Relaxed crystal structures

RbCoF4 (P4/mmm), relaxed in r2SCAN+U:
{"group": "P4/mmm", "cell": {"a": 3.888, "c": 6.222}, "sites": [["Rb", "1d", 0.5, 0.5, 0.5], ["Co", "1a", 0, 0, 0], ["F", "2f", 0, 0.5, 0], ["F", "2g", 0, 0, 0.2946]]}

CoF3 (C2/c), relaxed in r2SCAN+U:
{"group": "C2/c", "cell": {"a": 8.713, "b": 4.946, "c": 5.327, "beta": 123.16}, "sites": [["Co", "4c", 0.25, 0.25, 0], ["F", "4e", 0, 0.6334, 0.25], ["F", "8f", 0.1907, 0.0495, 0.253]]}

Co4F11 (P1), relaxed in r2SCAN+U:
{"group": "P1", "cell": {"a": 5.245, "b": 5.251, "c": 7.031, "alpha": 78.84, "beta": 82.91, "gamma": 89.76}, "sites": [["Co", "1a", 0.99, 0.99, 0], ["Co", "1a", 0.5689, 0.5781, -0.0227], ["Co", "1a", -0.1012, -0.0148, 0.5073], ["Co", "1a", 0.3923, 0.4818, 0.5112], ["F", "1a", 0.8356, 0.6816, 0.1343], ["F", "1a", 0.7992, 0.2768, -0.0597], ["F", "1a", 0.3164, 0.889, 0.9533], ["F", "1a", 0.0306, 0.1005, 0.2369], ["F", "1a", 0.8159, -0.1392, 0.7918], ["F", "1a", 0.5948, 0.8001, 0.468], ["F", "1a", 0.18, 0.166, 0.5812], ["F", "1a", 0.0824, 0.685, 0.5083], ["F", "1a", 0.7019, 0.275, 0.5167], ["F", "1a", 0.3736, 0.468, 0.7816], ["F", "1a", 0.3873, 0.4768, 0.2506]]}

RbCo2F6 (P4/nmm), relaxed in r2SCAN+U:
{"group": "P4/nmm", "origin": 2, "cell": {"a": 5.624, "c": 8.11}, "sites": [["Rb", "2a", 0.75, 0.25, 0], ["Co", "2c", 0.25, 0.25, 0.2692], ["Co", "2c", 0.25, 0.25, 0.7381], ["F", "2c", 0.25, 0.25, 0.9787], ["F", "2c", 0.25, 0.25, 0.5145], ["F", "8j", 0.5032, 0.5032, 0.2468]]}

Co5F14 (P-1), relaxed in r2SCAN+U:
{"group": "P-1", "cell": {"a": 4.897, "b": 5.391, "c": 8.994, "alpha": 88.75, "beta": 74.22, "gamma": 89.35}, "sites": [["Co", "1a", 0, 0, 0], ["Co", "2i", 0.1526, 0.6975, 0.6984], ["Co", "2i", 0.3404, 0.7961, 0.2886], ["F", "2i", 0.0029, 0.5986, 0.3557], ["F", "2i", 0.0637, 0.3166, 0.1007], ["F", "2i", 0.1414, 0.0915, 0.3508], ["F", "2i", 0.2798, 0.838, 0.0927], ["F", "2i", 0.3044, 0.006, 0.7782], ["F", "2i", 0.3828, 0.7613, 0.5028], ["F", "2i", 0.4436, 0.4921, 0.7535]]}

RbCoF4 (P4/mmm), relaxed in HSE06:
{"group": "P4/mmm", "cell": {"a": 3.896, "c": 6.311}, "sites": [["Rb", "1d", 0.5, 0.5, 0.5], ["Co", "1a", 0, 0, 0], ["F", "2f", 0, 0.5, 0], ["F", "2g", 0, 0, 0.2898]]}
